Relaxed structures from a DFT study of the hcp Ru(0001) / C11b MoSi2(110) junction

They can include metastable forms and reference structures, such as a clean host or a free molecule. Learned potentials proposed many of the starting structures, and made any amorphous part.

The stack (5 Mo, 15 Ru and 10 Si atoms), relaxed in r2SCAN under constraints:
30
Lattice="4.6059 0 0 -2.303 3.9827 0 0 0 33" pbc="T T F"
Ru 3.071 0 6.5
Ru 0.768 1.328 6.5
Ru -1.535 2.655 6.5
Ru 0 0 8.651
Ru 2.303 1.328 8.651
Ru 0 2.655 8.651
Ru 3.074 0.003 10.819
Ru 0.772 1.325 10.778
Ru -1.536 2.657 10.779
Ru 0.003 0.009 12.936
Ru 2.309 1.334 12.946
Ru 0.005 2.662 12.942
Ru 0.745 1.319 15.018
Ru 3.076 2.635 15.017
Ru 0.754 3.971 15.395
Si 1.821 0.671 17.289
Si 1.994 3.282 17.286
Mo -0.395 1.974 17.365
Si 4.207 0.662 19.544
Si -0.394 3.291 19.546
Mo 1.907 1.976 19.551
Si 1.905 0.669 21.796
Mo -0.397 1.977 21.806
Si 1.907 3.285 21.797
Si 4.209 0.67 24.047
Mo 1.906 1.977 24.047
Si -0.397 3.283 24.047
Si 1.906 0.67 26.297
Mo -0.397 1.977 26.297
Si 1.906 3.283 26.297

The stack (5 Mo, 15 Ru and 10 Si atoms), relaxed in r2SCAN under constraints:
30
Lattice="4.6059 0 0 -2.303 3.9827 0 0 0 33" pbc="T T F"
Ru 3.071 0 6.5
Ru 0.768 1.328 6.5
Ru -1.535 2.655 6.5
Ru 0 0 8.651
Ru 2.303 1.328 8.651
Ru 0 2.655 8.651
Ru 3.073 0.003 10.8
Ru 0.772 1.33 10.802
Ru -1.53 2.657 10.802
Ru 0.002 0.002 12.939
Ru 2.31 1.334 12.948
Ru 0.005 2.665 12.951
Ru 3.105 0.008 15.083
Ru 0.769 1.329 15.071
Ru -1.547 2.689 15.091
Si 2.319 1.417 17.144
Si 0.026 2.737 17.141
Mo 0.044 0.135 17.392
Si 3.421 0.763 19.439
Mo 1.187 2.103 19.431
Si -1.051 3.435 19.437
Si 1.184 0.791 21.649
Mo -1.118 2.1 21.647
Si 1.185 3.41 21.648
Si 3.488 0.794 23.898
Mo 1.185 2.101 23.898
Si -1.118 3.407 23.898
Si 1.185 0.794 26.149
Mo -1.118 2.101 26.149
Si 1.185 3.407 26.149

The stack (5 Mo, 15 Ru and 10 Si atoms), relaxed in r2SCAN under constraints:
30
Lattice="4.6059 0 0 -2.303 3.9827 0 0 0 33" pbc="T T F"
Ru 3.071 0 6.5
Ru 0.768 1.328 6.5
Ru -1.535 2.655 6.5
Ru 0 0 8.651
Ru 2.303 1.328 8.651
Ru 0 2.655 8.651
Ru 3.071 0 10.805
Ru 0.768 1.329 10.803
Ru -1.534 2.654 10.802
Ru 0.004 0.001 12.942
Ru 2.299 1.33 12.948
Ru -0.003 2.654 12.948
Ru 3.078 0 15.076
Ru 0.752 1.3 15.083
Ru 3.055 2.681 15.081
Si 2.227 1.314 17.181
Si -0.076 2.659 17.18
Mo 2.183 3.977 17.371
Si -0.093 1.315 19.515
Si 2.21 2.657 19.515
Mo -0.091 3.977 19.522
Si 2.205 1.304 21.756
Si -0.098 2.668 21.756
Mo 2.204 3.977 21.777
Si -0.099 1.301 24.014
Si 2.204 2.671 24.014
Mo -0.099 3.977 24.014
Si 2.204 1.301 26.265
Si -0.099 2.671 26.265
Mo 2.204 3.977 26.265

One of the parted halves (15 Ru atoms), relaxed in r2SCAN with the first 6 atoms held:
15
Lattice="4.6059 0 0 -2.303 3.9827 0 0 0 33" pbc="T T F"
Ru 3.071 0 6.5
Ru 0.768 1.328 6.5
Ru -1.535 2.655 6.5
Ru 0 0 8.651
Ru 2.303 1.328 8.651
Ru 0 2.655 8.651
Ru 3.074 0 10.802
Ru 0.771 1.328 10.802
Ru -1.532 2.655 10.802
Ru 0.001 0 12.969
Ru 2.304 1.328 12.968
Ru 0.001 2.656 12.968
Ru 3.073 0 15.045
Ru 0.77 1.328 15.045
Ru -1.533 2.655 15.045

One of the parted halves (5 Mo and 10 Si atoms), relaxed in r2SCAN with the first 6 atoms held:
15
Lattice="4.6059 0 0 -2.303 3.9827 0 0 0 33" pbc="T T F"
Si 4.209 0.67 24.047
Mo 1.906 1.977 24.047
Si -0.397 3.283 24.047
Si 1.906 0.67 26.297
Mo -0.397 1.977 26.297
Si 1.906 3.283 26.297
Si 1.909 0.694 17.309
Si 1.903 3.26 17.308
Mo -0.397 1.978 17.4
Si 4.209 0.674 19.525
Si -0.398 3.281 19.526
Mo 1.906 1.978 19.574
Si 1.906 0.663 21.795
Mo -0.397 1.977 21.808
Si 1.906 3.292 21.795
